Relaxed surfaces of ScMn2Al5 (I4/mmm)

Miller indices refer to the conventional cell with roughly a = 4.0 Å, c = 15.6 Å. A slab's termination, or an adsorbate's site, needn't be the most stable one. Unless it was free, the lattice is the bulk crystal's, which may come from another functional.

A (001) slab (10 Al, 4 Mn and 2 Sc atoms, net moment 0.3 μB), relaxed in r2SCAN with the first 6 atoms held:
16
Lattice="3.9762 0 0 0 3.9762 0 0 0 28.4179" pbc="T T F"
Al 0 0 13.138
Sc 1.988 1.988 13.138
Al 1.988 0 15.28
Al 0 1.988 15.28
Mn 1.988 1.988 16.94
Mn 0 0 17.166
Al 1.988 0 7.528
Al 0 1.988 7.528
Mn 0 0 9.136
Mn 1.988 1.988 9.277
Al 1.988 0 10.988
Al 0 1.988 10.988
Al 1.988 0 18.81
Al 0 1.988 18.81
Al 1.988 1.988 20.758
Sc 0 0 21.005

A (114) slab (50 Al, 20 Mn and 10 Sc atoms), relaxed in r2SCAN:
80
Lattice="5.6233 0 0 0 19.2803 0 0 0 24.2507" pbc="T T F"
Al 1.419 3.816 7.399
Al 4.204 3.816 7.399
Al 1.393 13.456 7.399
Al 4.23 13.456 7.399
Mn 2.812 1.482 7.455
Sc 2.812 6.372 7.531
Al 0 6.51 7.477
Mn 0 11.122 7.455
Sc 0 16.012 7.531
Al 2.812 16.15 7.477
Mn 0 1.591 7.607
Al 1.41 8.909 7.603
Al 4.213 8.909 7.603
Mn 2.812 11.231 7.607
Al 1.402 18.549 7.603
Al 4.222 18.549 7.603
Al 1.403 2.183 9.734
Al 4.22 2.183 9.734
Al 1.409 11.823 9.734
Al 4.215 11.823 9.734
Sc 0 4.748 9.839
Al 2.812 4.714 9.812
Mn 2.812 9.471 9.823
Al 0 14.354 9.812
Sc 2.812 14.388 9.839
Mn 0 19.112 9.823
Al 1.405 7.297 9.925
Al 4.218 7.297 9.925
Mn 0 9.625 9.917
Al 1.406 16.937 9.925
Al 4.217 16.937 9.925
Mn 2.812 19.265 9.917
Al 1.414 0.514 12.036
Al 4.209 0.514 12.036
Al 1.397 10.154 12.036
Al 4.226 10.154 12.036
Al 0 3.08 12.125
Sc 2.812 3.08 12.125
Mn 0 7.807 12.056
Sc 0 12.72 12.125
Al 2.812 12.72 12.125
Mn 2.812 17.447 12.056
Al 1.414 5.646 12.215
Al 4.209 5.646 12.215
Mn 2.812 7.993 12.194
Al 1.397 15.286 12.215
Al 4.226 15.286 12.215
Mn 0 17.633 12.194
Mn 2.812 6.175 14.334
Al 1.406 8.503 14.325
Al 4.217 8.503 14.325
Mn 0 15.815 14.334
Al 1.405 18.143 14.325
Al 4.218 18.143 14.325
Sc 0 1.412 14.412
Al 2.812 1.446 14.439
Mn 0 6.328 14.428
Al 0 11.086 14.439
Sc 2.812 11.052 14.412
Mn 2.812 15.969 14.428
Al 1.403 3.977 14.516
Al 4.22 3.977 14.516
Al 1.409 13.617 14.516
Al 4.215 13.617 14.516
Mn 0 4.568 16.643
Al 1.402 6.891 16.647
Al 4.222 6.891 16.647
Mn 2.812 14.209 16.643
Al 1.41 16.531 16.647
Al 4.213 16.531 16.647
Sc 0 9.428 16.72
Sc 2.812 19.068 16.72
Mn 2.812 4.678 16.796
Al 2.812 9.29 16.773
Mn 0 14.318 16.796
Al 0 18.93 16.773
Al 1.419 2.344 16.851
Al 4.204 2.344 16.851
Al 1.393 11.984 16.851
Al 4.23 11.984 16.851

A (116) slab (60 Al, 24 Mn and 12 Sc atoms, net moment 0.6 μB), relaxed in r2SCAN:
96
Lattice="5.6233 0 0 0 23.0181 0 0 0 26.3773" pbc="T T F"
Sc 0 0.051 7.464
Al 2.812 0.463 7.538
Mn 2.812 16.499 7.932
Al 1.355 2.608 8.059
Al 4.268 2.608 8.059
Mn 2.812 4.77 8.338
Al 1.436 14.371 8.287
Al 4.187 14.371 8.287
Mn 0 16.49 8.335
Mn 0 4.835 8.556
Al 1.411 7.03 8.723
Al 4.212 7.03 8.723
Al 1.407 18.636 8.655
Al 4.216 18.636 8.655
Al 0 9.601 9.29
Al 0 21.002 9.341
Sc 2.812 21.085 9.251
Sc 2.812 9.475 9.36
Al 1.405 11.944 9.893
Al 4.218 11.944 9.893
Al 1.389 0.49 9.995
Al 4.234 0.49 9.995
Mn 0 14.047 10.347
Mn 0 2.643 10.357
Mn 2.812 2.744 10.442
Mn 2.812 14.153 10.494
Al 1.422 16.373 10.528
Al 4.202 16.373 10.528
Al 1.411 4.937 10.728
Al 4.212 4.937 10.728
Sc 0 18.876 11.247
Al 2.812 18.915 11.17
Sc 0 7.42 11.289
Al 2.812 7.378 11.263
Al 1.404 21.395 11.848
Al 4.219 21.395 11.848
Al 1.398 9.886 11.879
Al 4.225 9.886 11.879
Mn 2.812 0.53 12.177
Mn 2.812 12.016 12.16
Mn 0 0.686 12.343
Mn 0 12.16 12.29
Al 1.421 2.845 12.641
Al 4.202 2.845 12.641
Al 1.406 14.331 12.605
Al 4.217 14.331 12.605
Al 0 16.804 13.139
Sc 2.812 16.826 13.1
Al 0 5.36 13.238
Sc 2.812 5.338 13.277
Al 1.421 19.318 13.737
Al 4.202 19.318 13.737
Al 1.406 7.832 13.772
Al 4.217 7.832 13.772
Mn 0 21.478 14.035
Mn 0 10.003 14.088
Mn 2.812 10.148 14.217
Mn 2.812 21.633 14.201
Al 1.404 0.768 14.529
Al 4.219 0.768 14.529
Al 1.398 12.278 14.499
Al 4.225 12.278 14.499
Sc 0 3.287 15.13
Sc 0 14.743 15.088
Al 2.812 14.786 15.115
Al 2.812 3.248 15.208
Al 1.411 17.226 15.65
Al 4.212 17.226 15.65
Al 1.422 5.791 15.849
Al 4.202 5.791 15.849
Mn 2.812 8.011 15.883
Mn 2.812 19.42 15.935
Mn 0 8.117 16.03
Mn 0 19.521 16.02
Al 1.389 21.673 16.382
Al 4.234 21.673 16.382
Al 1.405 10.22 16.484
Al 4.218 10.22 16.484
Al 0 1.161 17.037
Sc 2.812 12.689 17.018
Sc 2.812 1.079 17.127
Al 0 12.562 17.087
Al 1.407 3.527 17.722
Al 4.216 3.527 17.722
Al 1.411 15.134 17.654
Al 4.212 15.134 17.654
Mn 0 17.328 17.821
Mn 0 5.673 18.043
Mn 2.812 17.394 18.039
Al 1.436 7.792 18.09
Al 4.187 7.792 18.09
Al 1.355 19.556 18.318
Al 4.268 19.556 18.318
Mn 2.812 5.665 18.446
Al 2.812 21.7 18.839
Sc 0 22.112 18.913

A (101) slab (60 Al, 24 Mn and 12 Sc atoms), relaxed in r2SCAN:
96
Lattice="7.9525 0 0 0 16.1572 0 0 0 26.4619" pbc="T T F"
Al 1.991 0.438 7.434
Al 3.973 8.51 7.435
Al 4.099 1.779 7.951
Al 7.833 1.771 7.961
Al 6.082 9.847 7.962
Al 1.867 9.855 7.952
Mn 1.987 3.279 8.5
Mn 3.978 11.357 8.501
Mn 5.968 3.395 8.564
Mn 7.949 11.472 8.561
Al 0.011 4.961 8.897
Al 3.964 4.961 8.906
Al 2 13.039 8.905
Al 5.953 13.038 8.896
Sc 2.031 7.095 9.196
Sc 5.92 7.078 9.191
Sc 0.044 15.157 9.189
Sc 3.934 15.173 9.194
Al 5.969 1.07 9.898
Al 7.948 9.147 9.898
Al 1.984 1.097 10.021
Al 3.98 9.175 10.022
Mn 3.995 2.704 10.409
Mn 7.935 2.711 10.415
Mn 1.969 10.781 10.409
Mn 5.982 10.79 10.414
Al 1.985 4.543 10.772
Al 5.969 4.581 10.811
Al 3.979 12.621 10.772
Al 7.948 12.658 10.809
Al 0 6.625 11.209
Al 3.976 6.601 11.249
Al 1.988 14.681 11.246
Al 5.965 14.703 11.209
Al 3.984 0.572 11.812
Al 7.945 0.576 11.81
Al 1.98 8.65 11.813
Al 5.972 8.654 11.811
Mn 5.966 2.44 12.321
Mn 1.987 2.457 12.323
Mn 3.978 10.535 12.323
Mn 7.951 10.519 12.321
Al 3.98 4.063 12.731
Al 7.948 4.053 12.741
Al 1.984 12.141 12.729
Al 5.969 12.133 12.74
Sc 1.987 6.113 13.224
Sc 5.965 6.13 13.239
Sc 0.001 14.208 13.238
Sc 3.975 14.192 13.223
Al 1.992 0.111 13.721
Al 5.96 0.101 13.731
Al 0.004 8.181 13.732
Al 3.972 8.188 13.722
Mn 0.001 1.707 14.139
Mn 3.975 1.725 14.141
Mn 1.99 9.803 14.141
Mn 5.963 9.786 14.139
Al 5.957 3.592 14.65
Al 0.008 11.672 14.649
Al 1.995 3.588 14.652
Al 3.968 11.667 14.651
Al 0 5.64 15.216
Al 5.964 13.721 15.213
Al 3.976 5.618 15.253
Al 1.988 13.697 15.253
Al 1.993 7.663 15.653
Al 5.961 7.7 15.69
Al 3.972 15.741 15.651
Al 0.003 15.778 15.689
Mn 2.006 1.453 16.047
Mn 3.958 9.532 16.048
Mn 5.946 1.461 16.053
Mn 0.019 9.54 16.053
Al 0.004 3.067 16.441
Al 5.96 11.146 16.44
Al 3.972 3.094 16.564
Al 1.993 11.175 16.564
Sc 6.006 5.148 17.268
Sc 1.944 5.165 17.273
Sc 4.021 13.243 17.271
Sc 7.909 13.227 17.266
Al 3.988 7.284 17.566
Al 7.94 7.283 17.557
Al 1.977 15.361 17.565
Al 5.976 15.36 17.556
Mn 3.973 0.769 17.898
Mn 1.991 8.85 17.901
Mn 0.001 0.886 17.962
Mn 5.963 8.965 17.961
Al 2.108 2.393 18.501
Al 5.842 2.386 18.511
Al 0.121 10.467 18.51
Al 3.858 10.475 18.5
Al 7.949 3.727 19.028
Al 5.967 11.812 19.027
